Relaxed structures from a DFT study of (CH3)3CNH2 adsorbed on Mo/N-terminated β-Mo2N(001)

They can include metastable forms and reference structures, such as a clean host or a free molecule. Learned potentials proposed many of the starting structures, and made any amorphous part.

A slab (C4H11Mo72N37), relaxed in rev-vdW-DF2 with the first 72 atoms held:
124
Lattice="12.0037 0 0 -3.0009 9.0027 0 0 0 30" pbc="T T F"
Mo 1.511 1.5 6
Mo 7.512 1.5 6
Mo -1.49 4.501 6
Mo 4.511 4.501 6
Mo 1.51 7.502 6
Mo 7.512 7.502 6
N 0.01 0 6.094
N 6.012 0 6.094
N 3.011 3.001 6.094
N 9.013 3.001 6.094
N 0.01 6.002 6.094
N 6.012 6.002 6.094
Mo 4.511 1.5 6.189
Mo 10.513 1.5 6.189
Mo 1.511 4.501 6.189
Mo 7.512 4.501 6.189
Mo -1.49 7.502 6.189
Mo 4.511 7.502 6.189
Mo 3.011 0 7.997
Mo 9.013 0 7.997
Mo 0.01 3.001 7.997
Mo 6.012 3.001 7.997
Mo 3.011 6.002 7.997
Mo 9.013 6.002 7.997
N 1.511 1.5 8.091
N 7.512 1.5 8.091
N -1.49 4.501 8.091
N 4.511 4.501 8.091
N 1.51 7.502 8.091
N 7.512 7.502 8.091
Mo 0.01 0 8.185
Mo 6.012 0 8.185
Mo 3.011 3.001 8.185
Mo 9.013 3.001 8.185
Mo 0.01 6.002 8.185
Mo 6.012 6.002 8.185
Mo 4.511 1.5 9.993
Mo 10.513 1.5 9.993
Mo 1.511 4.501 9.993
Mo 7.512 4.501 9.993
Mo -1.49 7.502 9.993
Mo 4.511 7.502 9.993
N 3.011 0 10.088
N 9.013 0 10.088
N 0.01 3.001 10.088
N 6.012 3.001 10.088
N 3.011 6.002 10.088
N 9.013 6.002 10.088
Mo 1.511 1.5 10.182
Mo 7.512 1.5 10.182
Mo -1.49 4.501 10.182
Mo 4.511 4.501 10.182
Mo 1.51 7.502 10.182
Mo 7.512 7.502 10.182
Mo 0.01 0 11.99
Mo 6.012 0 11.99
Mo 3.011 3.001 11.99
Mo 9.013 3.001 11.99
Mo 0.01 6.002 11.99
Mo 6.012 6.002 11.99
N 4.511 1.5 12.084
N 10.513 1.5 12.084
N 1.511 4.501 12.084
N 7.512 4.501 12.084
N -1.49 7.502 12.084
N 4.511 7.502 12.084
Mo 3.011 0 12.178
Mo 9.013 0 12.178
Mo 0.01 3.001 12.178
Mo 6.012 3.001 12.178
Mo 3.011 6.002 12.178
Mo 9.013 6.002 12.178
N 3.009 3.005 14.056
N 9.012 3 14.062
N 0.011 5.998 14.053
N 6.007 6.003 14.058
N -2.991 9 14.064
N 3.009 8.998 14.058
Mo 1.51 1.503 14.156
Mo 7.512 1.499 14.153
Mo -1.487 4.502 14.159
Mo 4.508 4.508 14.164
Mo 1.514 7.501 14.161
Mo 7.514 7.502 14.158
Mo 4.51 1.501 14.263
Mo 10.516 1.504 14.265
Mo 1.507 4.498 14.266
Mo 7.513 4.499 14.26
Mo -1.488 7.504 14.265
Mo 4.509 7.5 14.27
Mo 3.005 0 15.989
Mo -0.008 2.984 15.971
Mo 6.013 3.001 15.989
Mo 2.999 5.991 16.031
Mo 9.007 5.995 15.984
Mo 6.004 8.992 15.986
Mo 6.02 0.05 16.056
Mo 3.019 2.981 16.053
Mo 9.006 3.001 16.062
Mo -0.002 6.007 16.055
Mo 6.056 6.01 16.055
Mo -2.99 8.998 16.062
N 1.504 1.503 16.323
N 7.527 1.506 16.328
N -1.496 4.503 16.32
N 4.537 4.492 16.303
N 1.504 7.532 16.297
N 7.523 7.51 16.332
H 0.471 5.205 18.22
H 2.174 3.516 18.32
N 3.102 6.106 18.318
H 4.098 5.903 18.486
H 3.008 7.123 18.456
C 0.812 5.713 19.15
H 0.622 6.795 19.077
C 2.561 3.907 19.284
H 3.635 3.68 19.36
C 2.292 5.408 19.376
H 0.198 5.306 19.966
H 2.032 3.368 20.084
C 2.733 5.943 20.745
H 2.557 7.027 20.816
H 3.806 5.755 20.911
H 2.172 5.453 21.554

A slab (C4H11Mo72N37), relaxed in rev-vdW-DF2 with the first 72 atoms held:
124
Lattice="12.0037 0 0 -3.0009 9.0027 0 0 0 30" pbc="T T F"
Mo 1.511 1.5 6
Mo 7.512 1.5 6
Mo -1.49 4.501 6
Mo 4.511 4.501 6
Mo 1.51 7.502 6
Mo 7.512 7.502 6
N 0.01 0 6.094
N 6.012 0 6.094
N 3.011 3.001 6.094
N 9.013 3.001 6.094
N 0.01 6.002 6.094
N 6.012 6.002 6.094
Mo 4.511 1.5 6.189
Mo 10.513 1.5 6.189
Mo 1.511 4.501 6.189
Mo 7.512 4.501 6.189
Mo -1.49 7.502 6.189
Mo 4.511 7.502 6.189
Mo 3.011 0 7.997
Mo 9.013 0 7.997
Mo 0.01 3.001 7.997
Mo 6.012 3.001 7.997
Mo 3.011 6.002 7.997
Mo 9.013 6.002 7.997
N 1.511 1.5 8.091
N 7.512 1.5 8.091
N -1.49 4.501 8.091
N 4.511 4.501 8.091
N 1.51 7.502 8.091
N 7.512 7.502 8.091
Mo 0.01 0 8.185
Mo 6.012 0 8.185
Mo 3.011 3.001 8.185
Mo 9.013 3.001 8.185
Mo 0.01 6.002 8.185
Mo 6.012 6.002 8.185
Mo 4.511 1.5 9.993
Mo 10.513 1.5 9.993
Mo 1.511 4.501 9.993
Mo 7.512 4.501 9.993
Mo -1.49 7.502 9.993
Mo 4.511 7.502 9.993
N 3.011 0 10.088
N 9.013 0 10.088
N 0.01 3.001 10.088
N 6.012 3.001 10.088
N 3.011 6.002 10.088
N 9.013 6.002 10.088
Mo 1.511 1.5 10.182
Mo 7.512 1.5 10.182
Mo -1.49 4.501 10.182
Mo 4.511 4.501 10.182
Mo 1.51 7.502 10.182
Mo 7.512 7.502 10.182
Mo 0.01 0 11.99
Mo 6.012 0 11.99
Mo 3.011 3.001 11.99
Mo 9.013 3.001 11.99
Mo 0.01 6.002 11.99
Mo 6.012 6.002 11.99
N 4.511 1.5 12.084
N 10.513 1.5 12.084
N 1.511 4.501 12.084
N 7.512 4.501 12.084
N -1.49 7.502 12.084
N 4.511 7.502 12.084
Mo 3.011 0 12.178
Mo 9.013 0 12.178
Mo 0.01 3.001 12.178
Mo 6.012 3.001 12.178
Mo 3.011 6.002 12.178
Mo 9.013 6.002 12.178
N 9.01 3.005 14.019
N 0.005 0.002 14.066
N 6.012 0.002 14.063
N 3.012 3.001 14.062
N 0.009 6.002 14.063
N 6.015 5.998 14.059
Mo 1.511 1.494 14.157
Mo 7.522 1.519 14.155
Mo 4.517 4.496 14.168
Mo 10.495 4.491 14.157
Mo 1.512 7.501 14.166
Mo 7.521 7.498 14.163
Mo 4.515 1.503 14.263
Mo 10.502 1.514 14.28
Mo 1.507 4.5 14.26
Mo 7.517 4.494 14.277
Mo -1.492 7.5 14.266
Mo 4.511 7.505 14.261
Mo 3.01 0.003 15.982
Mo 0.038 3.01 15.976
Mo 6.001 2.991 15.98
Mo 3.013 5.997 15.982
Mo 5.995 6.016 16.05
Mo 9.019 6.013 15.98
Mo 6.002 8.978 15.975
Mo 0.007 0.016 16.064
Mo 3.003 3.001 16.061
Mo 9.012 3.004 16.115
Mo 0.031 6.018 16.061
Mo 2.996 8.98 16.062
N 1.515 1.497 16.326
N 7.506 1.484 16.288
N -1.472 4.506 16.289
N 4.507 4.502 16.329
N 1.511 7.501 16.339
N 7.513 7.503 16.328
H 6.56 3.741 18.308
H 8.3 5.47 18.278
N 9.15 2.859 18.388
H 10.161 2.984 18.546
H 8.978 1.857 18.55
C 8.713 5.125 19.249
C 6.915 3.362 19.288
H 9.795 5.326 19.269
H 6.692 2.286 19.355
C 8.408 3.642 19.442
H 8.231 5.726 20.034
H 6.34 3.887 20.065
C 8.897 3.174 20.819
H 9.978 3.352 20.931
H 8.704 2.099 20.958
H 8.378 3.719 21.62

A slab (C4H11Mo72N37), relaxed in rev-vdW-DF2 with the first 72 atoms held:
124
Lattice="12.0037 0 0 -3.0009 9.0027 0 0 0 30" pbc="T T F"
Mo 1.511 1.5 6
Mo 7.512 1.5 6
Mo -1.49 4.501 6
Mo 4.511 4.501 6
Mo 1.51 7.502 6
Mo 7.512 7.502 6
N 0.01 0 6.094
N 6.012 0 6.094
N 3.011 3.001 6.094
N 9.013 3.001 6.094
N 0.01 6.002 6.094
N 6.012 6.002 6.094
Mo 4.511 1.5 6.189
Mo 10.513 1.5 6.189
Mo 1.511 4.501 6.189
Mo 7.512 4.501 6.189
Mo -1.49 7.502 6.189
Mo 4.511 7.502 6.189
Mo 3.011 0 7.997
Mo 9.013 0 7.997
Mo 0.01 3.001 7.997
Mo 6.012 3.001 7.997
Mo 3.011 6.002 7.997
Mo 9.013 6.002 7.997
N 1.511 1.5 8.091
N 7.512 1.5 8.091
N -1.49 4.501 8.091
N 4.511 4.501 8.091
N 1.51 7.502 8.091
N 7.512 7.502 8.091
Mo 0.01 0 8.185
Mo 6.012 0 8.185
Mo 3.011 3.001 8.185
Mo 9.013 3.001 8.185
Mo 0.01 6.002 8.185
Mo 6.012 6.002 8.185
Mo 4.511 1.5 9.993
Mo 10.513 1.5 9.993
Mo 1.511 4.501 9.993
Mo 7.512 4.501 9.993
Mo -1.49 7.502 9.993
Mo 4.511 7.502 9.993
N 3.011 0 10.088
N 9.013 0 10.088
N 0.01 3.001 10.088
N 6.012 3.001 10.088
N 3.011 6.002 10.088
N 9.013 6.002 10.088
Mo 1.511 1.5 10.182
Mo 7.512 1.5 10.182
Mo -1.49 4.501 10.182
Mo 4.511 4.501 10.182
Mo 1.51 7.502 10.182
Mo 7.512 7.502 10.182
Mo 0.01 0 11.99
Mo 6.012 0 11.99
Mo 3.011 3.001 11.99
Mo 9.013 3.001 11.99
Mo 0.01 6.002 11.99
Mo 6.012 6.002 11.99
N 4.511 1.5 12.084
N 10.513 1.5 12.084
N 1.511 4.501 12.084
N 7.512 4.501 12.084
N -1.49 7.502 12.084
N 4.511 7.502 12.084
Mo 3.011 0 12.178
Mo 9.013 0 12.178
Mo 0.01 3.001 12.178
Mo 6.012 3.001 12.178
Mo 3.011 6.002 12.178
Mo 9.013 6.002 12.178
N 0.005 0.001 14.057
N 3.011 2.998 14.063
N 9.011 2.996 14.059
N 0.009 6.001 14.062
N 6.01 6.005 14.055
N 3.013 8.999 14.054
Mo 1.513 1.499 14.158
Mo 7.517 1.499 14.163
Mo -1.49 4.5 14.153
Mo 4.512 4.503 14.156
Mo 1.514 7.502 14.159
Mo 7.509 7.508 14.162
Mo 4.514 1.503 14.265
Mo 10.511 1.498 14.27
Mo 1.514 4.505 14.265
Mo 7.511 4.502 14.263
Mo -1.49 7.5 14.26
Mo 4.507 7.498 14.266
Mo 0.002 2.99 15.986
Mo 6.006 2.999 15.99
Mo 2.993 5.985 15.971
Mo 9.015 6.001 15.988
Mo 0.006 8.996 15.984
Mo 6.001 8.992 16.031
Mo 0.056 0.009 16.055
Mo 5.997 0.007 16.054
Mo 3.011 2.996 16.062
Mo 9.02 3.05 16.057
Mo 0.004 6.003 16.061
Mo 6.019 5.984 16.054
N 1.522 1.508 16.332
N 7.505 1.528 16.3
N -1.475 4.506 16.328
N 4.505 4.503 16.321
N 1.505 7.503 16.322
N 7.54 7.494 16.3
N 9.113 0.101 18.318
H 5.198 6.494 18.28
H 3.499 8.189 18.258
H 8.975 1.111 18.467
H 7.118 8.945 18.472
H 6.651 0.727 19.192
H 6.716 6.654 19.244
C 5.636 6.866 19.231
C 3.858 8.649 19.205
C 5.348 8.359 19.377
H 5.158 6.295 20.041
H 3.273 8.191 20.016
C 5.825 8.856 20.749
H 8.644 0.934 20.858
H 6.904 8.672 20.877
H 5.292 8.336 21.558

A slab (C4H11Mo72N37), relaxed in rev-vdW-DF2 with the first 72 atoms held:
124
Lattice="12.0037 0 0 -3.0009 9.0027 0 0 0 30" pbc="T T F"
Mo 1.511 1.5 6
Mo 7.512 1.5 6
Mo -1.49 4.501 6
Mo 4.511 4.501 6
Mo 1.51 7.502 6
Mo 7.512 7.502 6
N 0.01 0 6.094
N 6.012 0 6.094
N 3.011 3.001 6.094
N 9.013 3.001 6.094
N 0.01 6.002 6.094
N 6.012 6.002 6.094
Mo 4.511 1.5 6.189
Mo 10.513 1.5 6.189
Mo 1.511 4.501 6.189
Mo 7.512 4.501 6.189
Mo -1.49 7.502 6.189
Mo 4.511 7.502 6.189
Mo 3.011 0 7.997
Mo 9.013 0 7.997
Mo 0.01 3.001 7.997
Mo 6.012 3.001 7.997
Mo 3.011 6.002 7.997
Mo 9.013 6.002 7.997
N 1.511 1.5 8.091
N 7.512 1.5 8.091
N -1.49 4.501 8.091
N 4.511 4.501 8.091
N 1.51 7.502 8.091
N 7.512 7.502 8.091
Mo 0.01 0 8.185
Mo 6.012 0 8.185
Mo 3.011 3.001 8.185
Mo 9.013 3.001 8.185
Mo 0.01 6.002 8.185
Mo 6.012 6.002 8.185
Mo 4.511 1.5 9.993
Mo 10.513 1.5 9.993
Mo 1.511 4.501 9.993
Mo 7.512 4.501 9.993
Mo -1.49 7.502 9.993
Mo 4.511 7.502 9.993
N 3.011 0 10.088
N 9.013 0 10.088
N 0.01 3.001 10.088
N 6.012 3.001 10.088
N 3.011 6.002 10.088
N 9.013 6.002 10.088
Mo 1.511 1.5 10.182
Mo 7.512 1.5 10.182
Mo -1.49 4.501 10.182
Mo 4.511 4.501 10.182
Mo 1.51 7.502 10.182
Mo 7.512 7.502 10.182
Mo 0.01 0 11.99
Mo 6.012 0 11.99
Mo 3.011 3.001 11.99
Mo 9.013 3.001 11.99
Mo 0.01 6.002 11.99
Mo 6.012 6.002 11.99
N 4.511 1.5 12.084
N 10.513 1.5 12.084
N 1.511 4.501 12.084
N 7.512 4.501 12.084
N -1.49 7.502 12.084
N 4.511 7.502 12.084
Mo 3.011 0 12.178
Mo 9.013 0 12.178
Mo 0.01 3.001 12.178
Mo 6.012 3.001 12.178
Mo 3.011 6.002 12.178
Mo 9.013 6.002 12.178
N 6.012 0.001 14.022
N 0.013 0 14.061
Mo 7.497 1.488 14.142
N 3.015 3.001 14.068
N 9.014 3.002 14.061
N 0.013 6.002 14.061
N 6.007 6.006 14.062
Mo 1.515 1.503 14.165
Mo -1.494 4.5 14.165
Mo 4.503 4.51 14.172
Mo 1.526 7.516 14.157
Mo 7.512 7.5 14.155
Mo 4.521 1.489 14.28
Mo 10.51 1.497 14.26
Mo 1.513 4.502 14.264
Mo 7.513 4.499 14.263
Mo -1.487 7.505 14.259
Mo 4.505 7.514 14.28
Mo 9.041 0.015 15.973
Mo 0.015 3 15.981
Mo 6.025 3.026 15.976
Mo 3.01 5.99 15.985
Mo 9.014 6.01 15.982
Mo -0.011 9 15.978
Mo 3.013 2.985 16.065
Mo 9.024 3.01 16.062
Mo -0.018 5.972 16.055
Mo 6.026 6 16.057
Mo -2.995 8.998 16.059
Mo 3.002 8.99 16.117
N 1.502 1.499 16.333
N 7.515 1.501 16.273
N -1.499 4.494 16.339
N 4.513 4.501 16.335
N 1.483 7.487 16.274
N 7.515 7.5 16.324
H 2.566 6.348 18.321
N 6.142 0.128 18.405
H 7.157 0.265 18.514
H 5.726 1.051 18.589
H 0.681 7.958 18.627
H 4.214 6.737 18.945
C 3.138 6.773 19.174
C 2.674 8.196 19.487
C 1.15 8.276 19.571
H 3.82 0.301 19.796
H 2.94 6.111 20.03
H 0.781 7.618 20.371
H 4.399 8.6 20.768
C 3.3 8.657 20.812
H 6.017 0.693 21.038
H 2.96 8.022 21.643

A slab (C4H11Mo72N37), relaxed in rev-vdW-DF2 with the first 72 atoms held:
124
Lattice="12.0037 0 0 -3.0009 9.0027 0 0 0 30" pbc="T T F"
Mo 1.511 1.5 6
Mo 7.512 1.5 6
Mo -1.49 4.501 6
Mo 4.511 4.501 6
Mo 1.51 7.502 6
Mo 7.512 7.502 6
N 0.01 0 6.094
N 6.012 0 6.094
N 3.011 3.001 6.094
N 9.013 3.001 6.094
N 0.01 6.002 6.094
N 6.012 6.002 6.094
Mo 4.511 1.5 6.189
Mo 10.513 1.5 6.189
Mo 1.511 4.501 6.189
Mo 7.512 4.501 6.189
Mo -1.49 7.502 6.189
Mo 4.511 7.502 6.189
Mo 3.011 0 7.997
Mo 9.013 0 7.997
Mo 0.01 3.001 7.997
Mo 6.012 3.001 7.997
Mo 3.011 6.002 7.997
Mo 9.013 6.002 7.997
N 1.511 1.5 8.091
N 7.512 1.5 8.091
N -1.49 4.501 8.091
N 4.511 4.501 8.091
N 1.51 7.502 8.091
N 7.512 7.502 8.091
Mo 0.01 0 8.185
Mo 6.012 0 8.185
Mo 3.011 3.001 8.185
Mo 9.013 3.001 8.185
Mo 0.01 6.002 8.185
Mo 6.012 6.002 8.185
Mo 4.511 1.5 9.993
Mo 10.513 1.5 9.993
Mo 1.511 4.501 9.993
Mo 7.512 4.501 9.993
Mo -1.49 7.502 9.993
Mo 4.511 7.502 9.993
N 3.011 0 10.088
N 9.013 0 10.088
N 0.01 3.001 10.088
N 6.012 3.001 10.088
N 3.011 6.002 10.088
N 9.013 6.002 10.088
Mo 1.511 1.5 10.182
Mo 7.512 1.5 10.182
Mo -1.49 4.501 10.182
Mo 4.511 4.501 10.182
Mo 1.51 7.502 10.182
Mo 7.512 7.502 10.182
Mo 0.01 0 11.99
Mo 6.012 0 11.99
Mo 3.011 3.001 11.99
Mo 9.013 3.001 11.99
Mo 0.01 6.002 11.99
Mo 6.012 6.002 11.99
N 4.511 1.5 12.084
N 10.513 1.5 12.084
N 1.511 4.501 12.084
N 7.512 4.501 12.084
N -1.49 7.502 12.084
N 4.511 7.502 12.084
Mo 3.011 0 12.178
Mo 9.013 0 12.178
Mo 0.01 3.001 12.178
Mo 6.012 3.001 12.178
Mo 3.011 6.002 12.178
Mo 9.013 6.002 12.178
N 9.01 3.004 14.02
N 0.006 0.002 14.066
N 6.013 0.002 14.063
N 3.013 3.001 14.062
N 0.009 6.002 14.062
N 6.015 5.998 14.059
Mo 1.511 1.494 14.157
Mo 7.522 1.519 14.156
Mo 4.518 4.496 14.168
Mo 10.495 4.491 14.156
Mo 1.513 7.501 14.166
Mo 7.521 7.498 14.163
Mo 4.515 1.503 14.263
Mo 10.503 1.514 14.28
Mo 1.508 4.5 14.261
Mo 7.518 4.495 14.277
Mo -1.492 7.499 14.266
Mo 4.511 7.505 14.261
Mo 3.01 0.004 15.982
Mo 0.038 3.011 15.976
Mo 6.002 2.991 15.981
Mo 3.013 5.997 15.982
Mo 5.996 6.016 16.05
Mo 9.019 6.014 15.979
Mo 6.002 8.979 15.975
Mo 0.006 0.015 16.064
Mo 3.002 3 16.061
Mo 9.012 3.005 16.115
Mo 0.031 6.018 16.061
Mo 2.996 8.98 16.063
N 1.515 1.497 16.326
N 7.507 1.484 16.289
N -1.472 4.507 16.288
N 4.507 4.502 16.329
N 1.511 7.501 16.339
N 7.513 7.503 16.328
H 6.556 3.737 18.302
H 8.294 5.468 18.284
N 9.155 2.864 18.389
H 8.996 1.859 18.55
H 10.163 3.002 18.547
H 6.697 2.267 19.329
C 6.911 3.346 19.279
C 8.697 5.123 19.26
H 9.777 5.332 19.294
C 8.401 3.636 19.442
H 8.199 5.716 20.04
H 6.328 3.855 20.06
C 8.888 3.166 20.819
H 9.968 3.348 20.935
H 8.7 2.09 20.956
H 8.364 3.707 21.621
